Relaxed surfaces of SbBaTaO5 (Pnma)

Miller indices refer to the conventional cell with roughly a = 7.2 Å, b = 5.6 Å, c = 12.3 Å. A slab's termination, or an adsorbate's site, needn't be the most stable one. Unless it was free, the lattice is the bulk crystal's, which may come from another functional.

A (001) slab (4 Ba, 20 O, 4 Sb and 4 Ta atoms), relaxed in r2SCAN:
32
Lattice="5.7058 0 0 0 7.2792 0 0 0 26.5734" pbc="T T F"
O 1.426 7.024 7.948
Sb 4.279 3.978 7.978
O 4.279 2.292 8.961
O 0.035 4.705 9.049
O 2.818 4.705 9.049
Ba 1.426 2.174 9.067
Ta 1.426 6.118 9.469
O 2.861 7.264 10.277
O 5.698 7.264 10.277
Ta 4.279 1.176 10.999
O 2.861 2.54 11.391
O 5.698 2.54 11.391
O 1.426 4.97 11.513
Ba 4.279 5.065 11.482
Sb 1.426 3.307 12.533
O 4.279 0.391 12.642
O 4.279 4.03 13.931
Sb 1.426 6.947 14.04
O 1.426 1.331 15.06
Ba 4.279 1.425 15.091
O 2.861 6.179 15.182
O 5.698 6.179 15.182
Ta 4.279 4.815 15.575
O 2.861 3.624 16.296
O 5.698 3.624 16.296
Ta 1.426 2.479 17.104
O 0.035 1.065 17.524
O 2.818 1.065 17.524
Ba 1.426 5.813 17.506
O 4.279 5.931 17.613
Sb 4.279 0.339 18.595
O 1.426 3.385 18.626

A (110) slab (12 Ba, 60 O, 12 Sb and 12 Ta atoms), relaxed in r2SCAN with the first 36 atoms held:
96
Lattice="9.2489 0 0 0 12.092 0 0 0 28.8847" pbc="T T F"
Sb 5.257 2.272 12.003
O 5.201 8.41 11.959
O 1.184 2.364 12.435
Sb 1.127 8.318 12.391
O 8.4 4.889 12.642
O 3.764 1.157 12.658
Ta 1.822 0.727 12.936
O 6.575 1.234 13.036
Ba 2.015 4.804 13.087
O 0 0 13.32
O 4.624 6.046 13.32
Ba 7.234 7.288 13.552
O 2.674 10.858 13.603
Ta 7.427 11.365 13.704
O 0.849 7.203 13.997
O 5.485 10.935 13.982
Sb 8.122 3.774 14.249
O 8.065 9.728 14.204
Sb 3.991 9.82 14.636
O 4.048 3.682 14.68
O 2.016 1.157 14.887
O 6.628 4.889 14.903
Ta 4.687 5.319 15.181
Ba 4.88 1.242 15.332
O 0.191 4.812 15.282
O 7.489 0 15.565
O 2.864 6.046 15.565
O 5.538 7.28 15.848
Ba 0.849 10.85 15.798
Ta 1.042 6.773 15.949
O 8.35 7.203 16.227
O 3.713 10.935 16.243
O 1.681 8.41 16.45
Sb 1.737 2.272 16.494
O 6.913 2.364 16.926
Sb 6.856 8.318 16.881
O 6.037 0.738 7.44
O 2.679 5.272 8.137
Sb 4.512 8.997 8.292
O 4.374 2.927 8.424
Ba 5.582 5.162 8.434
O 0.553 0.364 8.559
Ta 4.825 1.157 8.629
O 3.322 12.08 8.748
Ba 1.275 7.204 8.933
O 8.044 6.231 8.998
O 2.751 9.567 9.034
O 5.792 10.103 9.286
Ta 1.593 11.26 9.353
Sb 2.462 3.966 9.499
O 4.495 7.417 9.457
O 0.093 9.978 9.668
O 7.465 3.696 10.089
O 5.611 1.092 10.408
O 0.858 4.997 10.43
Sb 7.53 9.352 10.359
Ba 8.427 1.374 10.584
Ta 8.195 5.308 10.615
O 3.778 4.921 10.698
O 6.331 6.051 11.127
O 1.742 11.919 11.112
Ta 4.564 6.747 11.43
O 8.953 7.413 11.416
Ba 4.463 10.843 11.436
O 2.578 7.21 11.665
O 7.296 10.834 11.684
O 0.286 1.164 17.22
O 4.817 4.788 17.201
Ba 7.65 4.797 17.448
Ta 7.549 0.701 17.455
O 3.161 1.367 17.468
O 5.782 0.005 17.757
O 1.123 5.873 17.773
O 8.336 10.967 18.187
Ba 3.686 7.42 18.3
Ta 3.919 11.354 18.27
Sb 4.583 3.306 18.526
O 6.502 7.138 18.477
O 2.006 11.043 18.455
O 4.648 9.742 18.796
O 2.771 3.932 19.216
O 7.619 1.371 19.428
Sb 0.403 10.012 19.386
Ta 1.271 5.214 19.532
O 6.322 4.057 19.599
O 4.07 0.185 19.886
O 0.114 3.521 19.851
Ba 1.59 1.158 19.952
O 8.792 6.034 20.136
O 2.311 6.41 20.326
Ta 7.288 7.203 20.256
O 7.74 8.973 20.46
Ba 6.531 11.208 20.451
Sb 7.601 2.951 20.592
O 0.185 11.318 20.747
O 6.076 6.784 21.445

A (100) slab (8 Ba, 40 O, 8 Sb and 8 Ta atoms), relaxed in r2SCAN with the first 26 atoms held:
64
Lattice="5.7058 0 0 0 12.092 0 0 0 30.3584" pbc="T T F"
O 0.01 4.889 12.626
O 2.843 4.889 12.626
Ta 4.279 11.365 12.737
O 1.426 7.28 12.9
Ba 4.279 7.288 12.982
Ba 1.426 1.242 13.737
O 4.279 1.234 13.818
Ta 1.426 5.319 13.982
O 2.863 10.935 14.093
O 5.696 10.935 14.093
O 1.426 3.682 14.793
Sb 1.426 9.82 14.865
O 0 6.046 15.179
O 2.853 6.046 15.179
Sb 4.279 2.272 15.493
O 4.279 8.41 15.565
O 0.01 1.157 16.265
O 2.843 1.157 16.265
Ta 4.279 6.773 16.376
O 1.426 10.858 16.54
Ba 4.279 10.85 16.622
Ba 1.426 4.804 17.376
O 4.279 4.812 17.458
Ta 1.426 0.727 17.621
O 2.863 7.203 17.733
O 5.696 7.203 17.733
O 4.662 5.862 8.1
O 4.261 8.79 8.248
Sb 4.288 2.836 8.595
O 3.102 1.414 9.171
Ta 4.284 7.242 9.153
Ba 4.341 11.107 9.259
O 1.317 11.483 9.275
O 0.226 2.107 9.424
O 3.997 4.076 10.128
O 2.696 7.109 10.28
Ta 1.488 0.849 10.361
Ba 1.172 4.717 10.351
O 5.682 7.286 10.469
Sb 1.45 8.354 11.262
O 2.064 2.514 11.501
O 0.015 0.226 11.595
O 2.89 12.054 11.56
O 4.413 9.752 11.841
Sb 3.923 3.352 12.03
Sb 1.07 8.74 18.329
O 1.56 2.34 18.518
O 0.037 0.038 18.799
O 2.867 11.866 18.763
O 4.917 9.577 18.857
Sb 4.303 3.738 19.097
O 2.829 4.805 19.89
Ba 4.025 7.374 20.008
Ta 4.341 11.243 19.998
O 5.549 4.983 20.078
O 1.144 8.016 20.23
O 3.079 9.985 20.934
O 4.17 0.609 21.084
Ba 1.488 0.985 21.099
Ta 1.431 4.85 21.205
O 0.249 10.678 21.187
Sb 1.436 9.256 21.763
O 1.408 3.302 22.111
O 1.809 6.23 22.258

A (013) slab (16 Ba, 80 O, 16 Sb and 16 Ta atoms), relaxed in r2SCAN with the first 46 atoms held:
128
Lattice="7.2792 0 0 0 20.9577 0 0 0 28.9684" pbc="T T F"
Sb 3.326 0.146 12.225
Sb 0.314 10.625 12.225
Ba 1.442 3.937 12.647
Ta 2.442 7.403 12.609
Ba 2.197 14.416 12.647
Ta 1.197 17.882 12.609
O 3.64 5.819 12.838
O 0 16.297 12.838
Ba 5.837 7.7 13.029
Ba 5.082 18.179 13.029
Ta 4.837 4.234 13.068
Ta 6.082 14.713 13.068
Sb 6.965 1.012 13.451
O 6.193 2.829 13.534
Sb 3.953 11.491 13.451
O 4.726 13.308 13.534
O 1.086 6.494 13.777
O 2.554 16.973 13.777
O 3.254 8.347 13.946
O 0.386 18.826 13.946
O 1.361 1.611 14.299
O 2.279 12.09 14.299
O 3.64 3.488 14.484
O 0 13.967 14.484
O 5.918 5.365 14.669
O 5 15.844 14.669
O 6.893 9.108 15.023
O 4.025 19.587 15.023
O 6.193 0.483 15.191
O 4.726 10.961 15.191
O 1.086 4.148 15.435
O 2.554 14.627 15.435
Sb 0.314 5.965 15.517
Sb 3.326 16.443 15.517
Ta 2.442 2.743 15.901
Ba 2.197 9.756 15.939
Ta 1.197 13.221 15.901
Ba 1.442 20.234 15.939
O 3.64 1.158 16.13
O 0 11.637 16.13
Ba 5.837 3.04 16.321
Ba 5.082 13.518 16.321
Ta 6.082 10.053 16.36
Ta 4.837 20.532 16.36
Sb 3.953 6.831 16.743
Sb 6.965 17.31 16.743
O 7.208 2.206 8.236
O 1.499 12.68 8.212
O 3.762 7.953 8.511
O 6.229 9.676 8.709
O 4.933 20.244 8.679
O 7.262 18.21 8.757
Sb 0.751 16.403 9.056
Sb 2.553 5.241 9.168
O 3.74 10.635 9.21
Ba 1.202 8.539 9.315
Ba 2.594 19.312 9.345
Ba 6.195 12.34 9.435
Ba 4.816 2.019 9.503
O 4.465 4.905 9.476
Ta 2.527 12.024 9.53
O 6.385 15.428 9.489
O 2.21 3.33 9.588
Ta 4.808 8.882 9.64
Ta 0.924 1.79 9.668
O 0.245 20.845 9.657
Ta 6.166 19.485 9.837
Sb 6.279 5.475 9.951
Sb 4.528 16.005 9.961
O 6.076 7.406 10.192
O 4.806 17.926 10.183
O 2.614 0.754 10.449
O 3.452 13.32 10.425
O 1.156 11.158 10.51
O 1.741 16.774 10.732
O 1.816 6.108 10.795
O 7.153 2.399 11.005
O 3.612 8.303 11.262
O 5.914 10.193 11.399
O 7.171 18.686 11.407
O 5.009 20.504 11.367
O 4.052 3.203 11.811
O 6.886 13.671 11.777
O 6.183 5.174 11.877
O 4.71 15.624 11.879
O 0.987 8.721 12.051
O 2.6 19.246 12.053
O 4.626 8.735 16.918
O 6.239 19.167 16.915
O 1.07 1.831 17.089
O 2.543 12.282 17.092
O 3.247 3.784 17.191
O 0.412 14.252 17.158
O 2.274 7.263 17.569
O 1.369 17.909 17.602
O 3.531 19.727 17.562
O 7.251 9.152 17.707
O 3.514 15.056 17.964
O 5.381 0.682 18.236
O 5.455 11.348 18.173
O 7.091 4.136 18.544
O 4.796 6.297 18.459
O 6.253 16.701 18.519
O 2.436 10.049 18.776
O 1.166 20.487 18.785
Sb 0.889 1.45 19.007
Sb 2.64 11.981 19.017
Ta 2.526 18.928 19.132
Ta 1.168 8.574 19.328
Ta 4.564 15.665 19.301
O 3.884 17.568 19.311
Ta 6.166 5.432 19.439
O 5.85 14.126 19.381
O 2.745 2.027 19.479
Ba 2.555 5.115 19.533
O 0.825 12.55 19.493
Ba 1.176 15.437 19.465
Ba 6.234 19.101 19.624
Ba 4.841 8.917 19.653
O 0.101 6.82 19.758
Sb 6.192 12.214 19.801
Sb 4.391 1.052 19.913
O 3.623 20.204 20.212
O 2.59 7.779 20.259
O 1.294 18.169 20.29
O 0.123 9.502 20.458
O 3.568 15.25 20.732
O 5.139 4.776 20.756

A (210) slab (16 Ba, 80 O, 16 Sb and 16 Ta atoms), relaxed in r2SCAN with the first 54 atoms held:
128
Lattice="12.092 0 0 0 13.5356 0 0 0 28.0739" pbc="T T F"
O 7.203 1.813 11.879
O 10.935 8.581 11.879
Sb 8.318 3.439 12
Sb 9.82 10.207 12
Ba 10.85 0.021 12.054
O 2.364 3.4 12.061
Ba 7.288 6.789 12.054
O 3.682 10.168 12.061
Ta 11.365 6.657 12.26
Ta 6.773 13.425 12.26
O 0 4.81 12.503
O 6.046 11.578 12.503
Ta 0.727 2.964 12.745
Ta 5.319 9.732 12.745
O 9.728 6.221 12.945
O 8.41 12.988 12.945
Ba 4.804 2.832 12.952
Sb 3.774 6.182 13.005
Ba 1.242 9.6 12.952
Sb 2.272 12.95 13.005
O 1.157 1.04 13.127
O 4.889 7.808 13.127
O 7.203 4.235 13.424
O 10.935 11.003 13.424
O 10.858 2.382 13.657
O 7.28 9.15 13.657
O 6.046 0.448 14.037
O 0 7.216 14.037
O 4.812 5.281 14.417
O 1.234 12.049 14.417
O 1.157 3.429 14.65
O 4.889 10.197 14.65
O 7.203 6.623 14.947
O 10.935 13.391 14.947
O 3.682 1.443 15.129
Sb 9.82 1.482 15.069
Ba 10.85 4.832 15.122
O 2.364 8.211 15.129
Sb 8.318 8.25 15.069
Ba 7.288 11.599 15.122
Ta 6.773 4.7 15.329
Ta 11.365 11.467 15.329
O 6.046 2.853 15.571
O 0 9.621 15.571
Ta 5.319 1.007 15.814
Ta 0.727 7.774 15.814
Ba 1.242 0.875 16.02
O 8.41 4.263 16.013
Ba 4.804 7.643 16.02
O 9.728 11.031 16.013
Sb 2.272 4.225 16.074
Sb 3.774 10.992 16.074
O 1.157 5.851 16.195
O 4.889 12.619 16.195
O 12.072 2.732 8.111
O 6.183 9.448 8.059
O 11.858 11.244 8.219
O 5.223 0.481 8.417
O 0.872 7.353 8.554
Ba 10.944 8.887 8.742
Ba 7.45 1.708 8.95
O 2.558 12.053 8.968
Sb 9.239 5.285 9.223
O 3.422 5.434 9.236
Sb 8.981 12.051 9.193
O 9.707 0.474 9.283
O 8.544 7.277 9.334
Ta 11.222 1.807 9.375
O 6.005 6.716 9.35
Ta 7.058 8.604 9.358
O 5.278 3.218 9.528
Ba 4.957 11.502 9.475
O 0.187 0.162 9.621
Sb 4.074 1.405 9.595
O 9.7 3.104 9.608
Ba 0.945 4.826 9.555
O 8.445 9.905 9.626
Ta 0.865 11.828 9.567
Ta 5.085 5.139 9.765
Sb 2.041 8.166 9.825
O 0.975 9.833 10.17
O 10.678 5.944 10.392
O 7.489 12.805 10.363
O 7.645 4.643 10.48
O 10.432 11.46 10.548
O 11.957 2.458 11.039
O 6.148 9.093 10.989
O 4.977 0.583 11.178
O 1.111 7.174 11.319
O 4.977 5.316 11.642
O 1.108 12.132 11.646
O 11.023 2.347 16.432
O 7.154 9.067 16.428
O 7.157 0.49 16.755
O 11.023 7.081 16.895
O 5.911 5.205 17.035
O 0.102 12.106 17.085
O 4.386 9.74 17.526
O 1.599 3.021 17.594
O 4.632 1.719 17.682
O 1.443 8.395 17.711
O 7.021 11.366 17.904
Sb 8.087 13.034 18.249
Ta 11.131 2.525 18.309
O 2.399 11.294 18.448
Ba 6.991 2.837 18.519
O 11.324 4.446 18.545
O 3.654 4.56 18.466
Sb 10.12 6.259 18.479
O 6.233 7.502 18.453
Ta 6.911 9.371 18.507
Ba 11.003 9.697 18.599
O 2.498 0.387 18.74
O 12.051 0.947 18.724
Ta 5.176 5.856 18.698
Ta 1.012 12.595 18.716
O 9.468 2.23 18.838
O 3.661 7.189 18.791
Sb 3.193 2.379 18.85
Sb 2.935 9.148 18.881
Ba 1.404 5.956 19.124
O 8.604 9.146 19.106
Ba 4.898 12.312 19.332
O 6.918 0.311 19.52
O 11.269 7.183 19.656
O 5.812 9.956 19.855
O 6.026 4.932 19.963
O 0.137 11.752 20.015

A (101) slab (8 Ba, 40 O, 8 Sb and 8 Ta atoms), relaxed in r2SCAN with the first 22 atoms held:
64
Lattice="5.7058 0 0 0 14.1139 0 0 0 28.2728" pbc="T T F"
Ba 1.426 3.372 12.014
O 4.279 3.421 12.08
O 2.863 10.686 12.276
O 5.696 10.686 12.276
O 0.01 13.788 12.943
O 2.843 13.788 12.943
O 1.426 6.939 13.139
Ba 4.279 6.988 13.205
Sb 1.426 10.128 13.512
Sb 4.279 3.395 14.05
O 0.01 4.749 14.136
O 2.843 4.749 14.136
O 1.426 1.826 14.178
Ta 1.426 0.005 14.327
O 1.426 11.881 14.412
Ba 4.279 11.917 14.486
O 4.279 9.281 14.839
Ta 1.426 5.817 15.077
O 0 0 15.728
O 2.853 0 15.728
O 0 7.057 15.728
O 2.853 7.057 15.728
O 1.422 11.061 6.86
O 1.427 1.496 7.391
O 1.441 8.328 7.919
Ba 4.279 7.973 8.133
Ta 1.429 10.119 8.327
O 4.288 5.658 8.65
Ta 1.427 2.218 8.974
O 2.937 10.528 9.433
O 5.624 10.516 9.435
O 2.901 3.325 9.49
O 5.649 3.311 9.495
Ta 4.281 4.569 10.075
O 1.436 0.962 10.342
Ba 1.426 12.621 10.746
O 4.281 12.589 10.845
O 4.275 8.576 10.924
Ta 4.279 10.409 10.906
O 2.864 5.601 11.111
O 5.7 5.596 11.111
Sb 1.426 6.925 11.158
Sb 4.279 0.245 11.701
Ta 4.288 8.239 16.374
O 1.363 4.749 16.519
Sb 1.513 10.697 17.098
Ba 1.472 2.144 17.197
O 4.313 12.173 17.233
Ta 4.307 14.015 17.164
O 0.095 9.303 17.361
O 4.381 2.038 17.46
O 2.935 9.384 17.458
Sb 4.255 4.087 17.742
Ba 1.465 6.696 18.328
O 4.131 7.218 18.269
O 2.817 14.1 18.536
O 0.071 14.099 18.555
O 2.702 4.107 18.792
O 1.395 11.337 19.026
O 5.39 4.91 19.301
Ba 4.575 9.993 19.428
Sb 1.451 13.294 19.617
Sb 4.379 6.409 20.116
O 0.034 7.735 20.39

A (210) slab (16 Ba, 80 O, 16 Sb and 16 Ta atoms), relaxed in r2SCAN with the first 54 atoms held:
128
Lattice="12.092 0 0 0 13.5356 0 0 0 27.6939" pbc="T T F"
O 4.889 0.576 11.582
O 1.157 7.343 11.582
O 10.935 3.77 11.879
O 7.203 10.538 11.879
Sb 9.82 5.396 12
Sb 8.318 12.164 12
Ba 7.288 1.978 12.054
O 3.682 5.358 12.061
Ba 10.85 8.746 12.054
O 2.364 12.126 12.061
Ta 11.365 1.847 12.26
Ta 6.773 8.614 12.26
O 0 0 12.503
O 6.046 6.768 12.503
Ta 5.319 4.921 12.745
Ta 0.727 11.689 12.745
O 9.728 1.41 12.945
O 8.41 8.178 12.945
Sb 3.774 1.371 13.005
Ba 1.242 4.789 12.952
Sb 2.272 8.139 13.005
Ba 4.804 11.557 12.952
O 4.889 2.998 13.127
O 1.157 9.765 13.127
O 10.935 6.192 13.424
O 7.203 12.96 13.424
O 7.28 4.34 13.657
O 10.858 11.107 13.657
O 0 2.405 14.037
O 6.046 9.173 14.037
O 4.812 0.471 14.417
O 1.234 7.239 14.417
O 4.889 5.386 14.65
O 1.157 12.154 14.65
O 7.203 1.813 14.947
O 10.935 8.581 14.947
Ba 10.85 0.021 15.122
O 2.364 3.4 15.129
Sb 8.318 3.439 15.069
Ba 7.288 6.789 15.122
O 3.682 10.168 15.129
Sb 9.82 10.207 15.069
Ta 11.365 6.657 15.329
Ta 6.773 13.425 15.329
O 0 4.81 15.571
O 6.046 11.578 15.571
Ta 0.727 2.964 15.814
Ta 5.319 9.732 15.814
Ba 4.804 2.832 16.02
O 9.728 6.221 16.013
Ba 1.242 9.6 16.02
O 8.41 12.988 16.013
Sb 3.774 6.182 16.074
Sb 2.272 12.95 16.074
O 6.391 4.826 8.202
O 11.754 6.406 8.195
O 11.747 11.594 8.202
O 6.384 13.174 8.195
O 0.863 2.504 8.612
O 5.183 9.271 8.612
Ba 10.888 4.025 8.685
Ba 7.25 10.793 8.685
O 3.589 0.397 8.871
O 8.517 2.366 8.924
O 2.457 7.165 8.871
O 9.621 9.134 8.924
Sb 9.193 0.54 9.205
Sb 8.945 7.308 9.205
Ta 7.077 3.734 9.428
Ta 11.061 10.502 9.428
Ta 5.26 0.227 9.516
Ba 4.917 6.743 9.478
Ta 0.786 6.995 9.516
Ba 1.129 13.511 9.478
O 5.991 2.094 9.633
O 0.055 8.862 9.633
Sb 2.015 3.377 9.847
Sb 4.031 10.145 9.847
O 8.632 4.704 10.044
O 9.506 11.472 10.044
O 0.906 5.023 10.177
O 5.14 11.791 10.177
O 10.639 1.245 10.427
O 7.499 8.013 10.427
O 10.41 6.697 10.587
O 7.728 13.465 10.587
O 6.153 4.378 11.072
O 11.985 11.146 11.072
O 1.14 2.394 11.396
O 4.906 9.162 11.396
O 1.08 0.983 16.429
O 4.966 7.751 16.429
O 7.093 4.311 16.506
O 11.045 11.079 16.506
O 10.961 2.432 16.917
O 7.177 9.2 16.917
O 5.911 0.483 17.138
O 0.135 7.251 17.138
O 4.377 4.91 17.588
O 1.669 11.677 17.588
O 1.397 3.646 17.751
O 4.649 10.414 17.751
Ta 7.108 4.236 18.391
Ta 11.03 11.004 18.391
Sb 9.874 1.843 18.464
Ba 11.204 4.932 18.461
Sb 8.264 8.611 18.464
Ba 6.934 11.7 18.461
O 2.417 6.411 18.568
O 3.629 13.178 18.568
O 3.543 2.282 18.702
O 8.884 3.693 18.678
O 2.503 9.05 18.702
O 9.254 10.461 18.678
Ta 5.02 0.952 18.759
O 6.087 2.769 18.849
Ta 1.026 7.72 18.759
O 12.05 9.537 18.849
Sb 2.901 4.292 18.884
Sb 3.145 11.06 18.884
Ba 1.173 1.004 19.135
O 6.785 5.867 19.111
Ba 4.873 7.772 19.135
O 11.353 12.635 19.111
O 11.2 2.43 19.674
O 6.938 9.198 19.674
O 5.934 0.114 20.045
O 0.112 6.881 20.045

A (010) slab (8 Ba, 40 O, 8 Sb and 8 Ta atoms), relaxed in r2SCAN with the first 26 atoms held:
64
Lattice="7.2792 0 0 0 12.092 0 0 0 27.2215" pbc="T T F"
Ta 1.197 0.727 12.179
Ba 5.082 1.242 12.179
O 0.386 2.364 12.179
O 4.025 3.682 12.179
Ba 1.442 4.804 12.179
Ta 4.837 5.319 12.179
O 5.918 7.28 12.179
Sb 0.314 8.318 12.179
Sb 3.953 9.82 12.179
O 2.279 10.858 12.179
O 0 0 13.606
O 2.554 1.157 13.596
O 6.193 4.889 13.596
O 3.64 6.046 13.606
O 1.086 7.203 13.616
O 4.726 10.935 13.616
O 5 1.234 15.032
Sb 3.326 2.272 15.032
Sb 6.965 3.774 15.032
O 1.361 4.812 15.032
Ta 2.442 6.773 15.032
Ba 5.837 7.288 15.032
O 3.254 8.41 15.032
O 6.893 9.728 15.032
Ba 2.197 10.85 15.032
Ta 6.082 11.365 15.032
O 0.073 0.341 8.284
O 1.233 6.155 8.345
O 4.351 0.114 8.539
O 4.156 5.506 8.483
O 3.414 8.284 8.782
Sb 3.136 1.641 8.862
Sb 5.577 4.17 8.855
O 6.766 9.864 8.91
Ba 6.281 7.439 8.995
Ta 2.706 6.674 9.284
Ba 2.141 10.485 9.312
Ta 6.147 11.556 9.285
O 4.613 2.667 9.646
O 2.509 1.059 10.636
O 6.07 4.971 10.585
O 1.243 7.493 10.622
O 4.721 10.881 10.757
O 7.18 12.038 10.885
O 3.465 6.023 10.955
O 5.956 4.884 16.248
O 0.98 7.208 16.412
O 2.14 1.615 16.485
O 3.589 6.018 16.491
O 4.644 11.002 16.452
O 0.075 12.005 16.51
Ta 1.409 0.448 17.789
O 2.087 10.65 17.783
Ta 5.06 5.392 17.865
Ba 1.487 4.907 17.984
O 5.762 7.136 18.113
Sb 0.319 8.176 18.085
Sb 4.011 10.813 18.279
O 3.369 0.568 18.656
O 3.786 4.362 18.793
O 6.374 4.375 18.762
O 0.389 1.228 19.054
O 1.265 7.069 19.242
Ba 5.25 2.328 19.482
